Relaxed structures from a DFT study of an O vacancy holding one H in amorphous In-Ga-Zn oxide (In:Ga:Zn = 2:3:1)

They can include metastable forms and reference structures, such as a clean host or a free molecule. Learned potentials proposed many of the starting structures, and made any amorphous part.

A periodic cell (Ga36HIn24O101Zn12, charge -1), relaxed in HSE06:
174
Lattice="12.9451 0 0 0 12.9451 0 0 0 12.9451" pbc="T T T"
Ga 3.472 9.215 0.02
In 0.046 3.456 0.187
In 2.835 5.709 0.337
O 10.233 9.224 0.283
O 0.352 1.31 0.368
O 12.033 5.328 0.378
O 5.714 0.162 0.466
O 0.693 11.568 0.515
In 7.796 0.278 0.615
Zn 4.994 3.431 0.603
O 6.927 3.482 0.596
Ga 12.756 6.975 0.681
O 9.272 1.834 0.855
O 6.506 6.433 0.946
O 1.652 4.166 1.266
O 0.033 9.251 1.385
O 6.91 9.318 1.448
In 2.008 0.825 1.504
O 1.488 6.974 1.522
In 8.139 7.627 1.613
O 3.882 2.184 1.673
In 11.087 1.126 1.773
O 4.153 4.872 1.786
O 8.951 5.28 1.819
O 3.13 9.476 1.87
Ga 7.988 2.818 1.97
O 11.818 3.037 1.994
Ga 10.978 8.975 1.953
O 8.473 11.799 1.988
O 11.596 7.212 2.122
In 10.986 5.099 2.228
Ga 12.89 11.22 2.206
In 5.191 0.655 2.477
O 7.139 1.291 2.483
Ga 1.496 8.701 2.506
O 11.146 10.738 2.506
Ga 2.877 3.612 2.551
Ga 7.161 10.67 2.637
Zn 5.534 5.859 2.713
O 12.747 0.055 2.771
O 3.173 12.605 2.813
O 9.449 8.522 2.943
Ga 3.763 10.823 2.98
O 5.508 11.429 3.003
O 1.838 2.117 3.286
Zn 1.007 5.921 3.357
O 1.09 10.389 3.388
O 8.973 3.347 3.463
O 6.509 4.253 3.52
O 7.308 6.76 3.532
Zn 0.054 3.015 3.628
Ga 8.275 5.123 3.622
O 10.35 0.743 3.728
In 9.721 11.694 3.718
O 12.359 4.88 3.823
O 2.372 4.703 4.018
O 1.212 7.733 4.058
O 8.115 10.488 4.235
O 4.92 1.618 4.435
O 9.825 5.938 4.47
O 4.606 6.494 4.466
Ga 12.355 0.123 4.632
Ga 9.78 7.799 4.574
O 3.353 10.265 4.728
In 2.802 0.892 4.777
Ga 5.701 3.287 4.809
In 9.117 1.962 5
O 12.592 1.85 5.146
Ga 1.572 10.762 5.113
O 11.299 8.688 5.208
O 11.268 11.699 5.25
Ga 3.409 5.425 5.346
In 6.333 7.113 5.338
O 1.161 12.521 5.28
O 7.957 0.301 5.481
Ga 0.118 8.074 5.48
O 5.92 9.064 5.709
In 11.341 5.037 5.772
O 8.461 8.136 5.876
Ga 7.564 9.948 5.878
O 7.009 2.747 6.026
O 4.489 4.044 5.961
Ga 4.665 10.579 6.002
O 4.034 12.562 6.017
In 5.94 0.641 6.186
O 10.105 3.345 6.162
O 12.804 6.55 6.357
O 0.768 9.646 6.37
O 6.34 11.39 6.393
O 2.366 1.979 6.623
O 0.086 4.089 6.626
O 7.386 5.66 6.561
Ga 0.54 2.345 6.692
In 11.325 10.254 6.695
O 2.675 5.88 6.988
O 8.971 10.673 7.055
Ga 8.473 12.522 7.112
Ga 8.626 6.834 7.27
O 9.923 0.623 7.386
Ga 7.031 3.975 7.427
O 10.287 6.156 7.399
Zn 3.666 3.288 7.609
Ga 0.908 5.447 7.632
Zn 3.1 0.36 7.69
O 4.869 1.569 7.823
O 4.205 10.234 7.758
O 12.798 1.476 8.137
In 10.182 2.598 8.078
H 5.839 4.348 8.326
O 10.994 8.828 8.285
Zn 3.89 6.636 8.427
In 2.228 9.838 8.404
Zn 5.779 11.216 8.361
O 2.047 11.887 8.379
O 7.125 12.884 8.357
O 11.841 11.38 8.486
O 8.228 3.16 8.63
Ga 11.328 6.941 8.697
O 8.078 7.774 8.71
Zn 0.406 12.661 8.793
O 1.305 4.036 8.936
O 0.137 6.557 8.975
In 8.932 9.637 9.035
O 11.236 4.094 9.079
Zn 10.607 12.802 9.061
O 2.802 8.011 9.19
O 3.852 4.655 9.315
In 6.045 8.089 9.365
O 6.941 10.213 9.475
O 0.572 9.398 9.627
Ga 4.989 1.361 9.651
O 3.173 1.535 9.749
In 12.68 2.71 9.848
Ga 11.823 9.967 9.752
O 10.727 1.527 9.928
O 9.456 11.562 9.998
O 5.961 2.756 10.428
Ga 7.827 2.755 10.385
O 10.637 6.468 10.44
In 7.518 12.3 10.354
Ga 2.304 4.357 10.462
In 1.226 7.601 10.501
O 5.36 12.703 10.515
Ga 5.125 4.407 10.635
O 0.506 0.405 10.699
Ga 10.563 4.638 10.703
O 10.242 9.243 10.662
Ga 2.103 1.249 11.176
O 8.867 4.043 11.245
O 8.169 1.178 11.277
O 6.296 5.631 11.262
O 1.356 2.963 11.354
O 6.399 8.441 11.442
O 1.781 5.838 11.457
O 12.123 10.894 11.482
O 11.493 3.288 11.665
Zn 10.117 1.712 11.812
Ga 10.413 7.797 11.842
O 3.9 4.153 11.992
O 1.925 9.149 12.024
O 12.427 7.955 12.06
In 9.986 10.965 12.114
Ga 4.567 12.383 12.208
O 7.894 11.446 12.261
Ga 12.709 12.701 12.277
Ga 5.727 7.053 12.352
O 2.961 0.312 12.496
Ga 0.312 9.81 12.547
O 4.628 10.566 12.512
Zn 6.583 9.982 12.572
O 8.996 6.963 12.689
In 7.928 5.154 12.766
O 4.009 7.445 12.812
O 10.899 12.917 12.787

A periodic cell (Ga36In24O102Zn12), relaxed in r2SCAN:
174
Lattice="12.9451 0 0 0 12.9451 0 0 0 12.9451" pbc="T T T"
Ga 3.47 9.24 0.066
In 0 3.493 0.223
O 10.272 9.19 0.284
O 0.219 1.3 0.386
O 11.945 5.351 0.405
In 2.829 5.698 0.364
O 5.737 0.234 0.477
O 0.704 11.589 0.538
In 7.821 0.257 0.643
O 6.926 3.498 0.556
Zn 4.998 3.445 0.655
Ga 12.719 6.98 0.717
O 9.287 1.831 0.839
O 6.428 6.439 0.902
O 1.617 4.178 1.303
O 0.042 9.242 1.397
O 6.855 9.315 1.414
In 1.857 0.683 1.555
O 1.464 6.954 1.552
In 8.049 7.594 1.638
In 11.158 1.11 1.711
O 3.896 2.188 1.704
O 4.133 4.877 1.829
O 8.852 5.414 1.839
Ga 7.989 2.841 1.917
O 3.119 9.457 1.917
O 11.784 3.062 2.032
Ga 10.917 8.946 1.996
O 8.441 11.762 2.003
O 11.583 7.214 2.184
Ga 12.865 11.152 2.213
In 10.895 5.109 2.287
In 5.198 0.673 2.502
O 11.111 10.715 2.506
O 7.19 1.32 2.562
Ga 2.851 3.555 2.553
Ga 1.485 8.665 2.558
Ga 7.127 10.626 2.657
O 12.796 0.007 2.782
Zn 5.449 5.907 2.817
O 3.157 12.58 2.851
O 9.369 8.493 2.952
Ga 3.754 10.798 3.045
O 5.497 11.437 3.036
O 1.77 2.065 3.272
Zn 0.968 5.868 3.33
O 8.988 3.436 3.392
O 1.057 10.35 3.422
Zn 0.025 3.029 3.65
O 6.44 4.235 3.562
Ga 8.142 5.185 3.64
O 10.368 0.73 3.651
O 7.137 6.79 3.663
In 9.696 11.68 3.733
O 12.293 4.882 3.889
O 2.275 4.594 4.039
O 1.163 7.661 4.098
O 8.119 10.441 4.235
O 4.885 1.617 4.473
O 9.729 5.942 4.492
O 4.479 6.459 4.538
Ga 12.352 0.104 4.634
Ga 9.644 7.811 4.618
In 2.786 0.851 4.757
In 9.011 1.894 4.772
O 3.3 10.226 4.788
Ga 5.624 3.314 4.888
O 12.49 1.849 5.157
O 11.211 8.651 5.199
Ga 1.52 10.724 5.152
O 11.254 11.694 5.238
O 1.135 12.503 5.34
O 8.02 0.205 5.442
Ga 3.302 5.339 5.357
Ga 0.032 8.016 5.488
O 5.876 9.163 5.485
In 6.096 7.108 5.629
In 11.224 5.078 5.794
O 7.027 2.641 5.932
Ga 7.54 9.937 5.874
O 8.367 8.123 5.976
Ga 4.682 10.555 6.011
O 4.046 12.492 5.993
O 4.424 4.023 6.074
In 5.966 0.617 6.168
O 9.737 3.382 6.224
O 0.647 9.613 6.355
O 6.369 11.402 6.442
O 12.647 6.554 6.482
O 2.316 1.929 6.622
O 7.478 5.531 6.613
Ga 0.502 2.304 6.68
O 12.82 4.015 6.706
In 11.363 10.234 6.68
O 2.462 5.79 6.94
Ga 7.993 3.827 6.971
O 8.998 10.652 7.058
Ga 8.532 12.504 7.109
O 10.038 0.518 7.396
Ga 8.545 6.843 7.385
O 10.194 6.093 7.499
Zn 3.137 0.289 7.626
Zn 3.518 3.247 7.689
Ga 0.789 5.336 7.685
O 5.417 7.186 7.707
O 4.798 1.475 7.816
O 4.349 10.197 7.849
O 12.723 1.443 8.127
In 10.409 2.438 8.077
Zn 3.715 6.494 8.251
O 11.037 8.791 8.283
O 7.191 0.026 8.351
Zn 5.799 11.416 8.375
O 11.918 11.332 8.504
O 2.137 11.89 8.488
O 8.391 3.071 8.586
In 2.411 9.833 8.584
Ga 11.377 6.922 8.669
O 8.026 7.817 8.813
Zn 0.446 12.647 8.783
O 1.388 3.906 8.907
O 0.177 6.48 9.049
In 8.982 9.645 9.031
O 11.306 4.027 9.089
Zn 10.669 12.713 9.11
O 3.91 4.658 9.261
In 5.992 8.387 9.264
O 3.099 7.981 9.363
O 6.955 10.307 9.436
Ga 4.998 1.403 9.648
O 0.662 9.289 9.566
Ga 11.911 9.897 9.742
O 3.231 1.781 9.888
In 12.722 2.631 9.936
O 10.801 1.424 10
O 9.458 11.542 10.018
O 6.029 2.839 10.255
Ga 7.878 2.771 10.324
O 10.665 6.454 10.43
In 7.542 12.347 10.368
Ga 2.374 4.27 10.47
In 1.329 7.552 10.545
O 5.35 12.736 10.519
Ga 5.147 4.427 10.626
O 0.563 0.431 10.692
Ga 10.579 4.629 10.683
O 10.302 9.23 10.659
Ga 2.147 1.285 11.246
O 8.854 4.087 11.194
O 6.278 5.716 11.177
O 8.174 1.215 11.272
O 6.152 8.526 11.335
O 1.343 2.975 11.438
O 12.198 10.871 11.448
O 1.814 5.763 11.452
O 11.459 3.279 11.691
Zn 10.107 1.701 11.829
Ga 10.421 7.766 11.833
O 3.934 4.129 11.985
O 1.957 9.191 12
O 12.471 7.939 12.059
In 9.995 10.926 12.116
Ga 4.574 12.424 12.247
Ga 12.701 12.672 12.237
Ga 5.66 7.081 12.307
O 7.879 11.433 12.259
O 2.941 0.306 12.562
O 8.915 7.027 12.626
Ga 0.327 9.78 12.563
Zn 6.547 9.999 12.554
O 4.616 10.613 12.572
In 7.89 5.202 12.709
O 3.954 7.456 12.83
O 10.878 12.851 12.762

A periodic cell (Ga36HIn24O101Zn12, charge +1), relaxed in r2SCAN:
174
Lattice="12.9451 0 0 0 12.9451 0 0 0 12.9451" pbc="T T T"
O 4 7.577 0.059
Ga 3.442 9.33 0.102
O 0.311 1.35 0.299
In 0.017 3.516 0.292
O 10.239 9.151 0.294
O 5.737 0.245 0.498
O 11.963 5.369 0.467
In 2.867 5.848 0.458
O 6.955 3.418 0.593
Zn 5.04 3.464 0.646
O 6.449 6.324 0.628
O 0.722 11.614 0.556
In 7.811 0.256 0.703
Ga 12.715 7.017 0.768
O 9.262 1.833 0.904
O 1.754 4.135 1.125
O 0.031 9.253 1.387
In 1.92 0.735 1.488
In 8.008 7.553 1.535
O 6.807 9.272 1.503
O 1.45 6.968 1.614
In 11.127 1.125 1.733
O 3.91 2.202 1.677
O 4.166 4.896 1.827
O 8.849 5.39 1.852
O 3.059 9.558 1.936
Ga 7.945 2.844 2.03
Ga 10.881 8.955 2.012
O 11.803 3.064 2.052
O 8.41 11.748 2.066
Ga 12.834 11.206 2.218
In 10.89 5.133 2.328
O 11.6 7.239 2.256
In 5.196 0.673 2.506
Ga 2.864 3.575 2.517
O 11.08 10.737 2.483
Ga 1.466 8.739 2.571
O 7.195 1.296 2.656
Ga 7.123 10.584 2.732
O 12.763 0.068 2.766
Zn 5.466 5.899 2.816
O 3.155 12.621 2.836
O 9.31 8.456 2.892
Ga 3.755 10.846 3.072
O 5.503 11.449 3.086
O 1.78 2.106 3.245
O 9.029 3.444 3.447
Zn 0.925 5.948 3.429
O 6.494 4.19 3.47
O 0.939 10.375 3.477
O 7.112 6.773 3.595
O 10.384 0.744 3.7
Zn 0.051 3.034 3.652
Ga 8.161 5.196 3.658
In 9.691 11.684 3.768
O 12.295 4.871 3.925
O 2.268 4.64 3.989
O 1.175 7.742 4.108
O 8.158 10.389 4.282
O 4.882 1.632 4.453
O 9.732 5.974 4.496
O 4.486 6.509 4.473
Ga 12.295 0.186 4.628
Ga 9.572 7.851 4.582
In 2.777 0.895 4.758
In 9.009 1.879 4.812
Ga 5.697 3.289 4.82
O 3.234 10.276 4.786
O 11.111 8.772 5.143
O 12.468 1.938 5.203
Ga 1.475 10.829 5.174
Ga 3.353 5.359 5.283
O 11.25 11.738 5.262
O 1.093 12.607 5.306
Ga 12.881 8.203 5.352
O 5.839 9.199 5.429
O 8.028 0.166 5.469
In 6.078 7.148 5.612
In 11.208 5.038 5.797
O 7.086 2.63 5.884
Ga 7.495 9.946 5.905
O 4.519 4.078 5.972
O 8.319 8.104 5.981
Ga 4.625 10.567 6.01
O 4.005 12.531 5.989
In 5.955 0.568 6.096
O 9.777 3.364 6.267
O 12.591 6.674 6.264
O 0.604 9.677 6.364
O 7.515 5.498 6.537
O 6.331 11.396 6.467
O 2.337 2.012 6.633
Ga 0.524 2.38 6.693
In 11.253 10.274 6.708
O 0.014 4.138 6.815
O 2.553 5.81 6.892
Ga 8 3.809 6.973
O 8.973 10.635 7.095
Ga 8.482 12.488 7.163
Ga 0.799 5.733 7.347
Ga 8.577 6.787 7.34
O 9.99 0.512 7.462
Zn 3.769 3.186 7.546
O 10.238 6.032 7.497
Zn 3.094 0.293 7.67
O 4.924 1.536 7.695
O 5.455 7.169 7.652
O 4.221 10.234 7.8
In 10.381 2.429 8.131
O 12.742 1.512 8.152
O 1.946 11.808 8.206
Zn 3.792 6.472 8.319
O 11.004 8.751 8.276
In 2.242 9.773 8.387
Zn 5.751 11.275 8.404
O 7.155 12.907 8.417
O 11.812 11.319 8.533
O 8.389 3.135 8.627
Ga 11.346 6.902 8.709
Zn 0.348 12.621 8.663
O 0.19 6.416 8.949
O 8.14 7.648 8.865
In 8.953 9.566 9.059
O 11.415 3.92 9.162
O 3.713 4.426 9.205
O 2.87 7.935 9.161
Zn 10.558 12.671 9.175
In 6.123 8.127 9.388
O 6.935 10.156 9.376
Ga 5.066 1.308 9.519
O 3.208 1.28 9.568
O 0.586 9.283 9.599
Ga 11.854 9.887 9.771
O 10.687 1.371 10.081
In 12.575 2.373 10.11
O 5.947 2.817 10.126
O 9.409 11.463 10.079
Ga 7.795 2.776 10.347
O 10.735 6.396 10.448
In 7.518 12.298 10.415
Ga 5.305 4.589 10.499
O 5.157 6.457 10.465
In 1.307 7.548 10.519
O 5.376 12.692 10.513
O 0.509 0.362 10.658
Ga 10.66 4.579 10.715
O 10.3 9.179 10.674
Ga 2.639 4.316 10.764
Ga 2.179 1.142 11.042
O 1.478 2.922 11.05
H 6.843 4.846 11.088
O 8.082 1.211 11.292
O 9.017 3.879 11.286
O 1.843 5.791 11.511
O 6.447 8.549 11.455
O 12.157 10.869 11.494
O 11.537 3.245 11.771
Ga 10.456 7.733 11.85
Zn 9.968 1.77 11.906
O 4.125 4.223 11.944
O 1.956 9.186 12.004
O 12.479 7.914 12.074
Ga 5.575 7.147 12.18
In 9.984 10.911 12.167
Ga 4.605 12.442 12.232
O 7.887 11.448 12.329
Ga 12.685 12.669 12.273
O 2.973 0.348 12.472
O 9.011 6.903 12.624
Ga 0.329 9.783 12.559
O 4.634 10.64 12.591
In 8 5.073 12.745
Zn 6.564 10.018 12.665
O 10.881 12.867 12.815

A periodic cell (Ga36HIn24O101Zn12, charge +1), relaxed in HSE06:
174
Lattice="12.9451 0 0 0 12.9451 0 0 0 12.9451" pbc="T T T"
O 3.996 7.564 0.035
Ga 3.442 9.319 0.085
O 0.404 1.355 0.291
In 0.009 3.492 0.317
O 10.257 9.183 0.277
In 2.853 5.848 0.449
O 5.731 0.217 0.51
O 11.99 5.354 0.488
O 0.701 11.587 0.544
O 6.959 3.442 0.612
Zn 5.04 3.488 0.647
O 6.468 6.327 0.616
In 7.795 0.235 0.728
Ga 12.715 7.02 0.763
O 9.239 1.805 0.909
O 1.762 4.118 1.106
O 0.026 9.232 1.375
In 2.032 0.829 1.453
O 6.824 9.281 1.5
O 1.449 6.962 1.6
In 7.99 7.55 1.552
O 3.903 2.208 1.679
In 11.074 1.111 1.771
O 4.155 4.91 1.822
O 8.865 5.363 1.86
O 3.072 9.55 1.92
Ga 7.94 2.826 2.03
O 11.782 3.035 2.044
Ga 10.877 8.953 1.994
O 8.411 11.745 2.078
O 11.587 7.236 2.237
Ga 12.837 11.23 2.211
In 10.897 5.145 2.313
In 5.191 0.665 2.512
Ga 2.859 3.604 2.521
Ga 1.465 8.747 2.542
O 11.098 10.714 2.508
O 7.167 1.288 2.635
Ga 7.115 10.588 2.735
O 12.697 0.073 2.774
O 3.159 12.636 2.82
Zn 5.449 5.893 2.854
O 9.31 8.447 2.881
Ga 3.737 10.849 3.062
O 5.489 11.442 3.075
O 1.794 2.123 3.252
Zn 0.91 5.959 3.438
O 0.985 10.408 3.428
O 8.988 3.418 3.465
O 6.472 4.202 3.495
Zn 0.03 3.009 3.644
O 7.12 6.768 3.588
O 10.327 0.735 3.722
Ga 8.155 5.182 3.651
In 9.703 11.661 3.762
O 12.278 4.857 3.906
O 2.279 4.675 3.984
O 1.143 7.767 4.075
O 8.152 10.403 4.283
O 4.881 1.629 4.452
O 9.718 5.964 4.505
O 4.501 6.509 4.514
Ga 12.29 0.173 4.638
Ga 9.555 7.84 4.571
In 2.765 0.893 4.757
In 8.996 1.882 4.848
Ga 5.69 3.286 4.836
O 3.234 10.287 4.782
O 12.469 1.922 5.204
O 11.079 8.76 5.151
Ga 1.466 10.817 5.151
Ga 3.351 5.363 5.301
Ga 12.852 8.205 5.327
O 11.229 11.742 5.274
O 1.092 12.595 5.285
O 5.839 9.204 5.447
O 7.986 0.198 5.502
In 6.087 7.164 5.632
In 11.208 5.037 5.788
O 7.079 2.653 5.902
Ga 7.491 9.958 5.904
O 4.492 4.061 5.972
O 8.306 8.103 5.973
Ga 4.617 10.57 6.014
O 3.991 12.537 5.979
In 5.931 0.563 6.087
O 12.609 6.653 6.207
O 9.772 3.366 6.285
O 0.544 9.69 6.307
O 6.32 11.402 6.465
O 2.321 1.999 6.629
O 7.513 5.513 6.561
Ga 0.511 2.377 6.698
In 11.264 10.268 6.701
O 0.011 4.137 6.808
O 2.546 5.83 6.898
Ga 7.995 3.825 6.983
O 8.962 10.642 7.095
Ga 8.463 12.49 7.169
Ga 0.787 5.739 7.333
Ga 8.598 6.794 7.326
O 9.954 0.538 7.476
Zn 3.769 3.162 7.55
O 10.26 6.049 7.48
Zn 3.084 0.278 7.665
O 4.935 1.519 7.692
O 5.467 7.19 7.667
O 4.217 10.261 7.803
O 12.749 1.508 8.159
In 10.348 2.44 8.161
O 1.94 11.794 8.223
Zn 3.794 6.503 8.315
O 11.007 8.76 8.274
Zn 5.785 11.244 8.411
O 7.154 12.878 8.441
In 2.293 9.796 8.483
O 11.805 11.32 8.525
O 8.38 3.174 8.646
Ga 11.334 6.913 8.72
Zn 0.345 12.614 8.676
O 0.179 6.435 8.926
O 8.19 7.644 8.86
In 8.965 9.577 9.051
O 11.41 3.908 9.172
O 3.715 4.423 9.207
O 2.869 7.941 9.197
Zn 10.554 12.674 9.162
In 6.19 8.086 9.403
O 6.954 10.11 9.367
Ga 5.081 1.285 9.511
O 3.229 1.237 9.56
O 0.588 9.283 9.6
Ga 11.859 9.895 9.767
O 10.697 1.371 10.081
In 12.576 2.367 10.105
O 5.939 2.804 10.115
O 9.41 11.469 10.082
Ga 7.784 2.823 10.368
In 7.543 12.335 10.43
Ga 5.294 4.567 10.492
O 5.215 6.431 10.464
O 10.737 6.394 10.454
In 1.287 7.545 10.519
O 5.406 12.687 10.523
O 0.513 0.364 10.667
Ga 10.677 4.579 10.725
O 10.302 9.184 10.661
Ga 2.636 4.319 10.757
Ga 2.185 1.138 11.024
O 1.492 2.913 10.99
H 6.859 4.783 11.094
O 8.089 1.245 11.279
O 9.035 3.897 11.31
O 1.849 5.796 11.499
O 6.461 8.532 11.461
O 12.153 10.876 11.482
O 11.562 3.241 11.77
Ga 10.453 7.749 11.848
Zn 9.969 1.77 11.906
O 4.119 4.222 11.938
O 1.944 9.184 12.004
O 12.471 7.905 12.068
In 10.004 10.929 12.149
Ga 5.58 7.138 12.177
Ga 4.619 12.425 12.222
O 7.908 11.464 12.327
Ga 12.709 12.689 12.295
O 3.002 0.35 12.445
Ga 0.32 9.793 12.558
O 4.635 10.622 12.56
O 9.039 6.906 12.663
Zn 6.577 10.014 12.654
In 8.016 5.082 12.762
O 10.91 12.886 12.833

A periodic cell (Ga36HIn24O101Zn12, charge +1), relaxed in r2SCAN:
174
Lattice="12.9451 0 0 0 12.9451 0 0 0 12.9451" pbc="T T T"
Ga 3.49 9.226 0.048
In 0.022 3.492 0.206
O 0.371 1.349 0.276
O 10.245 9.161 0.279
O 11.974 5.352 0.39
In 2.852 5.735 0.43
O 5.7 0.162 0.488
Zn 5.004 3.428 0.528
O 0.716 11.596 0.546
O 6.948 3.402 0.598
In 7.777 0.235 0.671
O 6.482 6.267 0.7
Ga 12.736 6.99 0.718
O 9.249 1.812 0.91
O 1.652 4.142 1.255
O 0.032 9.24 1.381
In 1.974 0.772 1.485
In 8.053 7.591 1.522
O 6.815 9.272 1.501
O 3.876 2.156 1.622
O 1.472 6.962 1.552
In 11.082 1.134 1.789
O 4.168 4.823 1.85
O 8.94 5.361 1.865
O 3.124 9.483 1.893
O 11.828 3.049 2.014
Ga 10.932 8.958 1.985
O 8.449 11.739 2.019
Ga 7.917 2.778 2.058
O 11.613 7.214 2.202
Ga 12.862 11.222 2.222
In 10.97 5.098 2.288
In 5.16 0.645 2.497
Ga 2.884 3.552 2.535
Ga 1.498 8.714 2.513
O 11.116 10.735 2.491
O 7.138 1.231 2.59
Zn 5.532 5.832 2.704
Ga 7.139 10.612 2.7
O 12.755 0.078 2.768
O 3.154 12.588 2.84
O 9.355 8.48 2.877
Ga 3.756 10.805 3.036
O 5.501 11.42 3.071
O 1.827 2.083 3.274
Zn 0.971 5.917 3.348
O 1.047 10.387 3.407
O 9.008 3.373 3.462
O 6.528 4.178 3.481
O 7.198 6.74 3.486
Zn 0.092 3.022 3.619
Ga 8.23 5.134 3.654
In 9.71 11.701 3.746
O 10.376 0.762 3.758
O 12.342 4.86 3.89
O 2.298 4.645 4.003
O 1.205 7.722 4.051
O 8.152 10.437 4.264
O 4.563 6.526 4.386
O 4.876 1.634 4.465
O 9.744 5.951 4.515
Ga 9.645 7.824 4.541
Ga 12.311 0.178 4.641
In 2.778 0.856 4.783
Ga 5.697 3.292 4.82
O 3.285 10.284 4.788
In 9.098 1.965 4.999
O 11.149 8.763 5.099
Ga 1.502 10.784 5.142
O 12.573 1.917 5.175
Ga 3.389 5.44 5.225
Ga 12.909 8.169 5.296
O 11.254 11.734 5.26
O 1.109 12.554 5.328
In 6.236 7.176 5.364
O 7.983 0.281 5.495
O 5.876 9.176 5.519
In 11.258 4.987 5.779
O 8.359 8.093 5.907
Ga 7.534 9.967 5.895
O 4.499 4.129 5.959
Ga 4.649 10.598 6.02
O 6.967 2.749 6.076
O 4.02 12.556 6.08
In 5.955 0.639 6.176
O 10.092 3.312 6.202
O 12.589 6.652 6.212
O 0.583 9.659 6.294
O 6.347 11.414 6.439
O 2.351 1.972 6.645
O 7.334 5.603 6.59
Ga 0.525 2.361 6.714
In 11.34 10.254 6.678
O 0.112 4.133 6.841
O 2.541 6.017 6.779
O 8.983 10.649 7.067
Ga 8.496 12.509 7.137
Ga 0.811 5.755 7.304
Ga 8.624 6.756 7.262
O 9.976 0.58 7.411
Zn 3.705 3.169 7.473
Ga 6.919 3.947 7.538
O 10.27 6.042 7.476
H 5.967 6.328 7.705
O 5.391 7.118 7.74
Zn 3.114 0.338 7.752
O 4.937 1.596 7.824
O 4.298 10.176 7.814
In 10.136 2.557 8.119
O 12.84 1.479 8.184
Zn 3.576 6.53 8.314
O 11.035 8.765 8.264
Zn 5.821 11.254 8.391
O 2.07 11.836 8.43
O 7.171 12.865 8.413
O 11.858 11.332 8.512
In 2.403 9.826 8.616
O 8.176 3.056 8.667
Ga 11.361 6.902 8.699
Zn 0.405 12.612 8.716
O 8.137 7.689 8.751
O 0.224 6.46 8.907
In 8.995 9.592 9.013
O 3.564 4.501 9.113
Zn 10.593 12.713 9.082
O 11.311 3.96 9.159
O 3.044 7.969 9.403
O 6.96 10.13 9.441
Ga 5.487 4.527 9.517
In 6.217 8.096 9.515
O 0.627 9.259 9.563
O 3.171 1.411 9.658
Ga 5.014 1.377 9.665
Ga 11.892 9.899 9.753
O 10.603 1.412 10.012
In 12.496 2.414 10.046
O 9.446 11.501 10.035
Ga 7.759 2.717 10.443
O 5.884 2.853 10.434
O 10.736 6.417 10.442
In 7.527 12.277 10.409
O 5.768 6.087 10.484
O 5.373 12.701 10.515
In 1.281 7.535 10.564
O 10.307 9.193 10.65
O 0.454 0.4 10.672
Ga 10.567 4.601 10.723
Ga 2.683 4.321 10.796
Ga 2.098 1.206 11.103
O 1.389 2.986 11.085
O 8.803 4.091 11.188
O 8.092 1.165 11.371
O 1.748 5.763 11.496
O 6.343 8.44 11.537
O 12.178 10.866 11.47
O 11.399 3.222 11.77
Ga 10.458 7.75 11.839
Zn 10.022 1.639 11.91
O 1.959 9.181 11.999
O 3.996 4.335 12.067
O 12.475 7.932 12.054
In 9.996 10.912 12.129
Ga 5.587 6.907 12.172
Ga 4.566 12.394 12.211
O 7.886 11.395 12.299
Ga 12.699 12.678 12.287
O 2.944 0.312 12.45
O 4.625 10.581 12.515
O 9 6.918 12.619
Ga 0.346 9.803 12.567
Zn 6.545 9.981 12.652
O 10.892 12.873 12.81
In 8.064 5.051 12.877
O 3.987 7.452 12.866
